Relaxed point defects in OPr2Br2 (P-4m2)

Each is one defect in a periodic cell, named by the atoms that it adds and removes. Nearby atoms may have rearranged, and its site needn't be the most stable one. Unless it was free, the lattice is the bulk crystal's, which may come from another functional.

Pr in place of one Br atom (Br19O10Pr21, charge +1, atomic moments summing to 0.5 μB), loosely relaxed in r2SCAN:
50
Lattice="4.0346 8.0691 -7.6778 4.0346 8.0691 7.6778 8.0691 -4.0346 -7.6778" pbc="T T T"
Br 10.206 4.226 -12.597
Pr 12.081 6.46 -11.206
Br 8.189 6.11 -10.288
Pr 10.15 4.043 -8.867
Pr 14.107 8.153 -8.659
Pr 10.099 8.12 -8.619
O 8.061 0.078 -7.872
O 8.059 4.062 -7.667
O 7.976 8.022 -7.519
O 12.112 8.193 -7.406
Pr 8.049 -2.027 -6.808
Pr 8.062 2.016 -6.536
Pr 12.122 6.021 -6.374
Pr 8.035 10.078 -6.386
Pr 4.084 6.044 -6.336
Pr 8.037 6.004 -6.312
Pr 12.13 10.142 -6.189
Br 6.046 -0.046 -5.153
Br 10.049 -0.032 -5.154
Br 10.1 12.155 -4.994
Br 6.081 3.932 -4.919
Br 10.049 3.948 -4.944
Br 10.018 8.08 -4.885
Br 5.884 8.259 -4.833
Br 12.153 10.178 -2.767
Br 8.037 1.675 -2.728
Br 4.072 6.031 -2.667
Br 8.015 5.996 -2.683
Br 12.109 5.984 -2.696
Br 7.962 10.197 -2.651
Br 4.096 1.925 -2.624
Pr 2.062 4.03 -1.361
Pr 10.051 8.114 -1.421
Pr 2.048 -0.086 -1.278
Pr 10.075 3.919 -1.314
Pr 6.051 3.971 -1.226
Pr 5.988 8.069 -1.234
Pr 10.096 12.137 -1.247
O 8.089 8.084 -0.064
O 8.056 15.996 -0.076
O 4.045 4.011 -0.002
O 8.097 3.95 -0.003
O 4.046 7.997 0.094
O 8.146 12.111 0.092
Pr 8.077 6.057 1.129
Pr 8.103 10.064 1.249
Pr 4.06 6.017 1.296
Br 6.119 8.022 2.684
Br 6.118 12.066 2.769
Br 4.001 5.97 4.943

Pr in place of one Br atom (Br19O10Pr21, charge +3, atomic moments summing to 0.8 μB), relaxed in r2SCAN:
50
Lattice="4.0346 8.0691 -7.6778 4.0346 8.0691 7.6778 8.0691 -4.0346 -7.6778" pbc="T T T"
Br 10.239 4.139 -12.482
Br 7.993 6.089 -10.392
Pr 12.102 6.051 -9.989
Pr 9.99 3.839 -8.965
Pr 9.939 8.277 -8.939
O 12.109 4.132 -7.944
O 12.101 7.967 -7.947
O 8.085 0.044 -7.669
O 8.019 4.028 -7.689
O 7.974 8.076 -7.621
Pr 8.074 -2.022 -6.524
Pr 12.106 6.049 -6.526
Pr 8.033 2.013 -6.38
Pr 4.072 6.047 -6.385
Pr 7.996 6.031 -6.427
Pr 12.106 10.069 -6.395
Pr 7.996 10.078 -6.308
Br 10.124 4.066 -5.16
Br 10.112 8.012 -5.165
Br 14.09 8.03 -5.159
Br 10.087 12.099 -5.055
Br 6.055 4.035 -4.989
Br 6.189 -0.084 -4.816
Br 9.938 -0.111 -4.799
Br 5.918 8.146 -4.828
Br 12.077 10.023 -2.795
Br 3.955 2.073 -2.745
Br 8.064 2.123 -2.659
Br 4.042 5.948 -2.658
Br 8.153 5.998 -2.742
Br 12.106 6.052 -2.668
Br 8.144 10.042 -2.709
Pr 1.995 -0.005 -1.277
Pr 6.204 7.852 -1.254
Pr 10.115 8.063 -1.274
Pr 10.09 12.097 -1.327
Pr 6.158 12.29 -1.284
Pr 2.017 4.003 -1.247
Pr 10.094 4.054 -1.245
Pr 6.055 4.038 -1.114
O 8.128 12.098 -0.01
O 8.061 16.087 0.004
O 3.973 4.037 0.098
O 8.132 4.024 0.099
O 8.171 8.053 0.063
Pr 4.051 6.057 1.288
Pr 8.152 10.098 1.258
Pr 8.149 6.048 1.37
Br 6.029 8.123 2.513
Br 4.062 6.113 4.882

Pr in place of one Br atom (Br19O10Pr21, charge -1, atomic moments summing to 1.5 μB), loosely relaxed in r2SCAN:
50
Lattice="4.0346 8.0691 -7.6778 4.0346 8.0691 7.6778 8.0691 -4.0346 -7.6778" pbc="T T T"
Br 10.063 4.011 -12.936
Pr 11.76 5.531 -11.103
Br 8.234 5.953 -10.353
Pr 10.096 0.082 -8.976
Pr 14.062 8.006 -8.914
Pr 10.129 8.073 -8.88
Pr 10.092 3.977 -8.626
O 8.073 0.109 -7.748
O 8.015 8.05 -7.707
O 12.109 8.147 -7.612
O 7.957 4.043 -7.548
Pr 8.099 -2.028 -6.749
Pr 4.031 6.059 -6.535
Pr 8.035 10.085 -6.515
Pr 8 6.088 -6.384
Pr 12.102 6.077 -6.415
Pr 12.088 10.126 -6.446
Pr 8.034 2.011 -6.339
Br 5.965 8.179 -5.073
Br 9.984 -0.146 -4.964
Br 10.046 8.128 -4.999
Br 10.097 12.064 -5.004
Br 6.186 -0.155 -4.917
Br 5.991 4.128 -4.891
Br 10.02 4.077 -4.879
Br 14.147 8.149 -4.949
Br 12.104 6.119 -2.752
Br 4.066 2.043 -2.71
Br 8.027 2.021 -2.712
Br 8.012 6.17 -2.695
Br 4.017 6.317 -2.676
Br 8.035 10.075 -2.651
Br 12.155 10.183 -2.714
Pr 2.05 -0.049 -1.397
Pr 10.051 4.035 -1.382
Pr 6.033 4.102 -1.27
Pr 10.073 8.152 -1.283
Pr 10.086 12.075 -1.234
Pr 6.04 8.086 -1.028
O 8.045 4.054 -0.075
O 4.018 4.07 -0.018
O 8.079 12.075 0.009
O 8.156 8.116 0.106
O 4.062 7.958 0.271
Pr 8.103 6.046 1.226
Pr 8.105 10.119 1.338
Pr 4.019 5.979 1.432
Br 6.132 8.031 2.797
Br 3.998 5.964 4.887
O 4.045 8.002 7.478

O in place of one Pr atom (Br20O11Pr19, charge -1), loosely relaxed in r2SCAN:
50
Lattice="4.0346 8.0691 -7.6778 4.0346 8.0691 7.6778 8.0691 -4.0346 -7.6778" pbc="T T T"
Br 10.085 4.101 -12.797
Br 8.017 6.063 -10.403
Br 12.092 6.052 -10.223
Pr 10.012 -0.049 -8.867
Pr 10.066 4.046 -8.888
Pr 10.071 8.071 -8.866
Pr 14.076 8.047 -8.838
O 7.947 0.319 -7.908
O 8.037 4.024 -7.684
O 8.082 7.997 -7.67
O 12.071 4.024 -7.617
O 12.068 8.084 -7.582
Pr 8.04 1.989 -6.4
Pr 8.039 6.04 -6.391
Pr 12.047 6.045 -6.374
Pr 7.868 10.071 -6.443
Pr 4.024 6.052 -6.346
Pr 12.082 10.095 -6.29
Br 6.029 -0.034 -5.09
Br 10.024 0.035 -5.011
Br 6.054 4.037 -4.986
Br 10.026 4.04 -4.992
Br 14.084 8.031 -4.961
Br 10.021 8.092 -4.971
Br 10.006 12.091 -5.003
Br 6.067 7.956 -4.945
Br 4.1 2.008 -2.776
Br 12.096 10.197 -2.847
Br 11.987 6.041 -2.721
Br 3.974 6.06 -2.666
Br 7.996 10.096 -2.665
Br 8.05 2.021 -2.637
Br 8.077 6.027 -2.585
Pr 10.052 8.248 -1.3
Pr 1.936 0.028 -1.18
Pr 10.064 3.883 -1.182
Pr 6.03 8.031 -1.159
Pr 10.044 12.114 -1.194
Pr 6.037 4.06 -1.148
O 2.096 2.007 -0.146
O 7.982 15.808 -0.147
O 4.038 4.087 0.026
O 8.085 4.111 0.099
O 8.103 7.984 0.063
O 8.032 12.09 0.059
Pr 3.937 6.037 1.316
Pr 8.065 10.068 1.335
Pr 7.947 6.056 1.518
Br 5.992 8.077 2.704
Br 3.971 5.99 4.903

O in place of one Pr atom (Br20O11Pr19, charge -3), loosely relaxed in r2SCAN:
50
Lattice="4.0346 8.0691 -7.6778 4.0346 8.0691 7.6778 8.0691 -4.0346 -7.6778" pbc="T T T"
Br 10.08 4.069 -12.811
Br 8.028 6.035 -10.4
Br 12.069 6.064 -10.298
Pr 10.006 -0.051 -8.888
Pr 10.054 4.026 -8.915
Pr 10.054 8.049 -8.899
Pr 14.077 8.083 -8.85
O 8.031 0.305 -7.861
O 8.042 4.003 -7.686
O 12.062 4.024 -7.652
O 8.075 7.979 -7.687
O 12.047 8.063 -7.614
Pr 7.894 10.066 -6.472
Pr 8.052 1.977 -6.396
Pr 8.02 6.025 -6.419
Pr 12.047 6.036 -6.396
Pr 4.021 6.057 -6.35
Pr 12.053 10.075 -6.32
Br 6.041 -0.039 -5.125
Br 10.041 0.002 -4.991
Br 6.054 4.027 -4.983
Br 10.031 4.026 -5.006
Br 14.069 8.038 -4.964
Br 9.994 8.066 -5.006
Br 9.974 12.048 -5.001
Br 6.065 8.012 -4.944
Br 4.086 1.997 -2.826
Br 12.087 10.16 -2.837
Br 3.958 6.047 -2.687
Br 11.963 6.033 -2.723
Br 8.052 2.019 -2.634
Br 8.026 6.008 -2.642
Br 8.036 10.055 -2.608
Pr 1.936 -0.01 -1.214
Pr 6.011 4.018 -1.216
Pr 6.007 8.061 -1.232
Pr 10.036 12.057 -1.201
Pr 10.032 7.997 -1.081
Pr 10.056 4.065 -1.044
O 2.136 1.984 -0.191
O 8.052 15.818 -0.119
O 4.027 4.077 0.002
O 7.955 3.989 0.081
O 7.946 8.08 0.071
O 8.023 12.094 0.057
Pr 3.968 6.031 1.285
Pr 8.039 6.036 1.292
Pr 8.037 10.073 1.337
Br 5.963 8.071 2.714
Br 4.012 5.967 4.917

O in place of one Pr atom (Br20O11Pr19, charge -2, atomic moments summing to 0.4 μB), loosely relaxed in r2SCAN:
50
Lattice="4.0346 8.0691 -7.6778 4.0346 8.0691 7.6778 8.0691 -4.0346 -7.6778" pbc="T T T"
Br 10.074 4.08 -12.789
Br 8.024 6.046 -10.388
Br 12.076 6.053 -10.292
Pr 10.008 -0.057 -8.876
Pr 10.051 4.027 -8.915
Pr 10.059 8.048 -8.894
Pr 14.078 8.058 -8.863
O 7.996 0.3 -7.877
O 8.035 4.006 -7.686
O 12.062 4.015 -7.652
O 8.079 7.988 -7.68
O 12.059 8.063 -7.614
Pr 7.895 10.069 -6.459
Pr 8.05 1.975 -6.402
Pr 8.024 6.03 -6.412
Pr 12.037 6.03 -6.401
Pr 4.022 6.058 -6.348
Pr 12.051 10.075 -6.326
Br 6.047 -0.057 -5.117
Br 10.031 0.004 -4.995
Br 6.055 4.021 -4.987
Br 10.026 4.026 -5.005
Br 14.067 8.04 -4.981
Br 10.001 8.068 -4.999
Br 10.001 12.09 -5.004
Br 6.066 7.996 -4.94
Br 4.073 2.003 -2.808
Br 12.045 10.147 -2.826
Br 3.963 6.04 -2.675
Br 11.977 6.019 -2.719
Br 8.051 2.019 -2.635
Br 8.045 6.01 -2.62
Br 8.035 10.063 -2.632
Pr 1.935 -0.002 -1.186
Pr 6.015 4.018 -1.199
Pr 6.012 8.056 -1.221
Pr 10.043 8.088 -1.173
Pr 10.035 12.084 -1.203
Pr 10.059 3.977 -1.118
O 2.118 1.991 -0.155
O 8.013 15.813 -0.132
O 4.031 4.077 0.009
O 8.002 4.026 0.077
O 8.001 8.048 0.058
O 8.024 12.095 0.058
Pr 3.953 6.029 1.291
Pr 8.006 6.039 1.337
Pr 8.046 10.069 1.331
Br 5.983 8.047 2.69
Br 3.986 5.985 4.923

O in place of one Br atom (Br19O11Pr20, charge +1), loosely relaxed in r2SCAN:
50
Lattice="4.0346 8.0691 -7.6778 4.0346 8.0691 7.6778 8.0691 -4.0346 -7.6778" pbc="T T T"
Br 10.122 4.098 -12.655
Br 8.028 6.05 -10.401
Pr 10.054 -0.008 -8.988
Pr 10.02 3.979 -8.974
Pr 10.008 8.118 -8.955
Pr 14.115 8.089 -8.982
O 12.046 3.996 -7.793
O 12.045 8.104 -7.804
O 8.032 0.023 -7.747
O 8.025 4.029 -7.721
O 8.005 8.071 -7.696
Pr 8.017 -2.021 -6.559
Pr 12.094 6.047 -6.562
Pr 8.002 2.011 -6.465
Pr 7.992 6.047 -6.457
Pr 4.007 6.057 -6.476
Pr 7.996 10.079 -6.424
Pr 12.103 10.084 -6.446
Br 5.986 4.019 -5.057
Br 10.06 4.054 -5.093
Br 10.072 8.028 -5.111
Br 10.064 12.109 -5.084
Br 6.062 -0.051 -4.988
Br 9.958 -0.057 -4.992
Br 5.924 8.126 -4.982
Br 14.09 8.081 -5.035
Br 8.022 6.035 -2.753
Br 8.077 10.074 -2.819
Br 12.056 10.088 -2.772
Br 3.991 2.033 -2.731
Br 8.029 2.027 -2.741
Br 4.013 6.049 -2.712
Br 12.068 6.052 -2.723
Pr 1.984 -0.008 -1.323
Pr 6.008 4.027 -1.253
Pr 10.048 4.038 -1.321
Pr 6.053 8.025 -1.277
Pr 10.062 8.06 -1.33
Pr 10.061 12.106 -1.318
O 12.064 4.013 -0.076
O 6.01 10.079 -0.139
O 8.061 12.131 -0.075
O 3.978 4.035 -0.009
O 8.05 4.018 -0.029
O 8.078 8.029 -0.049
Pr 8.018 10.086 1.148
Pr 3.998 6.043 1.239
Pr 8.073 6.041 1.225
Br 6.019 8.06 2.643
Br 3.983 6.046 4.909

O in place of one Br atom (Br19O11Pr20, charge -1), relaxed in r2SCAN:
50
Lattice="4.0346 8.0691 -7.6778 4.0346 8.0691 7.6778 8.0691 -4.0346 -7.6778" pbc="T T T"
Br 10.186 4.143 -12.692
Br 8.121 6.031 -10.415
O 12.145 6.051 -9.143
Pr 10.213 4.182 -8.92
Pr 10.225 7.899 -8.918
Pr 13.992 7.89 -8.921
O 8.076 0.034 -7.787
O 8.1 4.06 -7.711
O 8.09 8.019 -7.723
O 12.109 8.202 -7.538
Pr 8.063 -2.023 -6.621
Pr 8.101 2.022 -6.503
Pr 4.01 6.036 -6.507
Pr 12.109 6.047 -6.541
Pr 8.081 10.043 -6.508
Pr 8.076 6.05 -6.423
Pr 12.126 10.146 -6.368
Br 6.056 4.037 -5.053
Br 6.14 -0.066 -5.034
Br 9.989 -0.121 -5.017
Br 10.059 4.045 -4.953
Br 5.968 8.129 -5.045
Br 10.069 8.07 -4.964
Br 10.088 12.101 -5.025
Br 4.115 1.977 -2.684
Br 8.042 1.98 -2.712
Br 4.065 6.09 -2.712
Br 7.985 6.095 -2.677
Br 12.107 6.055 -2.687
Br 8.021 10.099 -2.736
Br 12.153 10.164 -2.736
Pr 2.05 -0.051 -1.337
Pr 6.055 4.031 -1.259
Pr 10.064 4.001 -1.345
Pr 2.046 4.069 -1.348
Pr 10.059 8.103 -1.326
Pr 10.09 12.095 -1.256
Pr 5.914 8.242 -1.241
O 4.023 4.013 -0.029
O 8.084 4.047 -0.029
O 8.054 8.112 -0.038
O 8.048 12.069 -0.033
O 4.024 7.928 0.139
Pr 8.074 6.086 1.17
Pr 4.016 5.982 1.309
Pr 8.078 10.082 1.258
Br 6.069 8.064 2.715
Br 6.079 12.092 2.722
Br 3.98 5.97 4.945
O 4.035 8.027 7.564

Br in place of one Pr atom (Br21O10Pr19, charge -2), loosely relaxed in r2SCAN:
50
Lattice="4.0346 8.0691 -7.6778 4.0346 8.0691 7.6778 8.0691 -4.0346 -7.6778" pbc="T T T"
Br 10.189 4.113 -12.919
Br 8.121 6.043 -10.39
Br 12.039 6.078 -10.271
Pr 10.025 0.174 -8.962
Pr 14.08 8.099 -8.933
Pr 10.084 4.075 -8.849
Pr 10.049 8.087 -8.794
O 8.032 0.5 -7.973
O 8.045 4.027 -7.66
O 12.097 4.038 -7.616
O 7.998 8.062 -7.605
O 12.089 8.076 -7.603
Pr 8.034 2.021 -6.37
Pr 4.041 6.009 -6.387
Pr 8.005 6.036 -6.366
Pr 12.109 6.053 -6.377
Pr 8.024 10.083 -6.252
Pr 12.127 10.091 -6.321
Br 6.014 0.035 -5.113
Br 10.055 12.068 -5.051
Br 5.996 3.989 -4.965
Br 10.045 4.047 -5.001
Br 10.041 8.072 -4.991
Br 10.062 0.164 -4.811
Br 6.103 7.882 -4.769
Br 12.183 10.254 -2.924
Br 12.03 6.048 -2.78
Br 8.056 10.077 -2.706
Br 3.972 2.009 -2.588
Br 7.977 2.044 -2.606
Br 8.042 5.953 -2.625
Br 3.979 6.063 -2.642
Pr 1.976 -0.2 -1.321
Pr 6.016 8.056 -1.263
Pr 10.056 8.054 -1.203
Pr 10.078 12.054 -1.238
Pr 5.994 4.002 -1.121
Pr 10.067 4.018 -1.135
O 8.077 15.613 -0.291
O 7.998 8.091 -0.017
O 8.038 12.098 -0.028
O 3.936 4.011 0.084
O 8.003 3.997 0.065
Br 1.261 1.99 0.469
Pr 8.097 6.06 1.241
Pr 8.04 10.079 1.242
Pr 4.005 6.052 1.342
Br 6.063 8.09 2.688
Br 6.067 12.078 2.714
Br 4.139 5.968 4.793

Br in place of one Pr atom (Br21O10Pr19, charge -1, atomic moments summing to 0.4 μB), loosely relaxed in r2SCAN:
50
Lattice="4.0346 8.0691 -7.6778 4.0346 8.0691 7.6778 8.0691 -4.0346 -7.6778" pbc="T T T"
Br 10.186 4.132 -12.902
Br 8.111 6.043 -10.385
Br 12.049 6.075 -10.277
Pr 10.02 0.175 -8.967
Pr 10.083 4.074 -8.859
Pr 14.079 8.076 -8.923
Pr 10.05 8.069 -8.802
O 8.002 0.49 -7.988
O 8.042 4.029 -7.662
O 12.098 4.031 -7.623
O 7.998 8.078 -7.605
O 12.088 8.073 -7.598
Pr 8.033 2.018 -6.379
Pr 4.035 6.012 -6.366
Pr 8.009 6.045 -6.374
Pr 12.103 6.044 -6.378
Pr 8.034 10.086 -6.251
Pr 12.139 10.09 -6.319
Br 6.029 0.014 -5.104
Br 10.076 12.118 -5.056
Br 6.014 3.994 -4.966
Br 10.038 4.052 -5.008
Br 10.048 8.073 -4.985
Br 10.048 0.152 -4.815
Br 6.112 7.877 -4.757
Br 12.137 10.239 -2.92
Br 12.032 6.034 -2.773
Br 8.063 10.094 -2.705
Br 3.963 2.008 -2.586
Br 7.985 2.042 -2.602
Br 8.07 5.956 -2.589
Br 3.978 6.06 -2.641
Pr 1.969 -0.207 -1.303
Pr 6.018 8.06 -1.264
Pr 10.061 8.135 -1.277
Pr 10.07 3.939 -1.174
Pr 10.074 12.088 -1.231
Pr 5.995 4.009 -1.123
O 8.051 15.618 -0.275
O 8.039 8.065 -0.025
O 8.039 12.102 -0.012
O 3.935 4.005 0.078
O 8.033 4.021 0.061
Br 1.246 1.993 0.489
Pr 8.066 10.077 1.244
Pr 3.974 6.046 1.334
Pr 8.085 6.064 1.263
Br 6.081 8.055 2.669
Br 6.064 12.069 2.713
Br 4.102 5.99 4.802

Br in place of one O atom (Br21O9Pr20, charge +1), loosely relaxed in r2SCAN:
50
Lattice="4.0346 8.0691 -7.6778 4.0346 8.0691 7.6778 8.0691 -4.0346 -7.6778" pbc="T T T"
Br 10.05 4.001 -12.641
Br 8.115 5.946 -10.397
Br 12.106 6.057 -10.364
Pr 10.023 0.001 -8.88
Pr 10.069 4.014 -8.871
Pr 10.111 8.042 -8.92
O 8.069 8.071 -7.762
O 12.11 8.061 -7.668
O 8.04 0.018 -7.562
O 12.084 4.036 -7.623
O 8.052 4.056 -7.626
Pr 8.039 10.074 -6.457
Pr 12.094 10.102 -6.457
Pr 8.051 2.05 -6.366
Pr 8.04 6.096 -6.427
Pr 12.071 6.06 -6.373
Pr 8.048 -1.787 -6.052
Pr 4.011 5.818 -6.043
Br 10.051 8.125 -5.062
Br 10.075 12.058 -5.059
Br 6.044 8.108 -4.972
Br 5.954 0.034 -4.927
Br 6.104 4.003 -4.921
Br 10.036 4.066 -4.947
Br 14.021 8.024 -4.926
Br 7.997 1.933 -2.737
Br 4.061 2.1 -2.739
Br 3.988 6.058 -2.685
Br 12.044 6.091 -2.725
Br 7.976 6.164 -2.726
Br 8.081 10.092 -2.613
Br 12.049 10.086 -2.608
Pr 2.248 -0.013 -1.599
Pr 9.809 4.046 -1.611
Pr 5.984 4.056 -1.246
Pr 6.029 8.091 -1.195
Pr 10.074 8.077 -1.173
Pr 6.073 12.094 -1.194
Pr 10.056 12.091 -1.17
O 8.025 4.035 -0.089
O 3.984 4.043 0.004
Br 12.075 4.034 -0.015
O 8.042 8.048 0.051
O 8.054 12.086 0.122
Pr 8.06 6.007 1.247
Pr 4.027 6.042 1.298
Pr 8.041 10.052 1.316
Br 2.067 4.088 2.741
Br 6.051 8.036 2.732
Br 4.036 6.014 4.95

Br in place of one O atom (Br21O9Pr20, charge +3, atomic moments summing to 0.8 μB), loosely relaxed in r2SCAN:
50
Lattice="4.0346 8.0691 -7.6778 4.0346 8.0691 7.6778 8.0691 -4.0346 -7.6778" pbc="T T T"
Br 10.047 3.987 -12.656
Br 8.095 5.939 -10.403
Br 12.116 6.056 -10.35
Pr 10.105 8.048 -8.952
Pr 10.011 0.002 -8.862
Pr 10.058 4.018 -8.875
O 8.041 8.068 -7.793
O 12.123 8.085 -7.691
O 12.084 4.036 -7.643
O 8.029 4.066 -7.618
O 8.027 -0.022 -7.52
Pr 8.051 10.067 -6.467
Pr 12.045 10.106 -6.461
Pr 8.05 6.105 -6.43
Pr 12.073 6.063 -6.4
Pr 8.067 2.05 -6.345
Pr 8.078 -1.793 -5.952
Pr 4.05 5.823 -5.94
Br 10.055 8.114 -5.068
Br 10.071 12.06 -5.064
Br 10.048 4.076 -4.985
Br 6.057 8.112 -4.966
Br 5.951 0.019 -4.917
Br 6.115 4.003 -4.909
Br 14.003 8.041 -4.944
Br 8.021 1.938 -2.749
Br 4.044 2.101 -2.745
Br 3.979 6.052 -2.667
Br 12.047 6.087 -2.705
Br 7.994 6.173 -2.737
Br 8.097 10.1 -2.598
Br 12.022 10.081 -2.587
Pr 2.226 -0.007 -1.655
Pr 9.823 4.06 -1.709
Pr 5.994 4.047 -1.274
Pr 6.037 8.078 -1.202
Pr 10.081 8.094 -1.169
Pr 6.084 12.062 -1.206
Pr 10.042 12.11 -1.157
O 8.075 4.036 -0.124
O 3.983 4.028 -0.011
Br 12.057 4.031 0.01
O 8.065 8.033 0.06
O 8.046 12.127 0.161
Pr 4.023 6.041 1.28
Pr 8.027 5.995 1.256
Pr 8.03 10.049 1.339
Br 2.094 4.08 2.743
Br 6.036 8.03 2.707
Br 4.025 6.029 4.979

Br in place of one O atom (Br21O9Pr20, charge +2, atomic moments summing to 0.4 μB), loosely relaxed in r2SCAN:
50
Lattice="4.0346 8.0691 -7.6778 4.0346 8.0691 7.6778 8.0691 -4.0346 -7.6778" pbc="T T T"
Br 10.043 4.006 -12.639
Br 8.095 5.956 -10.4
Br 12.115 6.059 -10.356
Pr 10.018 0.002 -8.87
Pr 10.06 4.019 -8.884
Pr 10.105 8.042 -8.932
O 8.051 8.06 -7.773
O 12.107 8.061 -7.68
O 12.083 4.034 -7.646
O 8.03 4.068 -7.628
O 8.023 -0.006 -7.538
Pr 8.045 10.073 -6.465
Pr 12.088 10.101 -6.469
Pr 8.054 2.053 -6.36
Pr 8.038 6.1 -6.42
Pr 12.071 6.056 -6.395
Pr 8.115 -1.779 -5.985
Pr 3.978 5.816 -6.003
Br 10.05 8.109 -5.066
Br 10.075 12.066 -5.061
Br 10.039 4.068 -4.974
Br 6.056 8.106 -4.955
Br 5.957 0.019 -4.927
Br 6.1 4.012 -4.921
Br 14.001 8.012 -4.927
Br 7.991 1.927 -2.751
Br 4.061 2.105 -2.745
Br 3.982 6.054 -2.678
Br 12.039 6.077 -2.706
Br 8.002 6.152 -2.717
Br 8.108 10.097 -2.6
Br 12.014 10.085 -2.594
Pr 2.237 0.028 -1.626
Pr 9.819 3.976 -1.65
Pr 5.993 4.054 -1.26
Pr 6.037 8.084 -1.207
Pr 10.081 8.082 -1.184
Pr 6.076 12.099 -1.193
Pr 10.047 12.119 -1.177
O 8.051 4.053 -0.099
O 3.99 4.043 -0.005
Br 12.072 4.044 0.014
O 8.066 8.03 0.051
O 8.064 12.1 0.139
Pr 4.024 6.045 1.281
Pr 8.031 6.001 1.268
Pr 8.039 10.046 1.321
Br 6.043 8.036 2.71
Br 2.095 4.104 2.752
Br 4.043 6.031 4.966

Br in place of one O atom (Br21O9Pr20, charge +4, atomic moments summing to 0.4 μB), loosely relaxed in r2SCAN:
50
Lattice="4.0346 8.0691 -7.6778 4.0346 8.0691 7.6778 8.0691 -4.0346 -7.6778" pbc="T T T"
Br 10.045 3.99 -12.633
Br 8.101 5.936 -10.413
Br 12.115 6.064 -10.352
Pr 10.102 8.025 -8.966
Pr 10.006 0.045 -8.889
Pr 10.062 4.025 -8.879
O 8.022 8.093 -7.802
O 12.122 8.103 -7.697
O 12.083 4.034 -7.642
O 8.035 4.062 -7.614
O 8.046 -0.042 -7.51
Pr 8.084 10.066 -6.455
Pr 12.05 10.108 -6.458
Pr 8.047 6.111 -6.44
Pr 12.064 6.068 -6.404
Pr 8.059 2.049 -6.338
Pr 8.037 -1.777 -5.91
Pr 4.055 5.818 -5.939
Br 10.057 8.115 -5.064
Br 10.072 12.057 -5.056
Br 10.047 4.076 -4.98
Br 5.942 0.028 -4.889
Br 6.115 3.999 -4.886
Br 14.004 8.039 -4.941
Br 6.053 8.126 -4.948
Br 8.013 1.935 -2.751
Br 4.039 2.097 -2.745
Br 3.983 6.049 -2.675
Br 12.061 6.082 -2.718
Br 7.994 6.171 -2.732
Br 8.095 10.096 -2.584
Br 12.035 10.078 -2.576
Pr 2.238 -0.057 -1.707
Pr 9.813 4.066 -1.737
Pr 5.992 4.072 -1.292
Pr 6.035 8.083 -1.201
Pr 10.082 8.096 -1.154
Pr 6.089 12.047 -1.212
Pr 10.048 12.1 -1.151
O 8.08 4.022 -0.13
O 3.974 4.005 -0.018
Br 12.066 4.049 0.008
O 8.063 8.033 0.066
O 8.042 12.132 0.163
Pr 8.022 5.99 1.25
Pr 4.036 6.035 1.278
Pr 8.03 10.05 1.342
Br 2.09 4.081 2.746
Br 6.038 8.029 2.705
Br 4.017 6.025 4.961
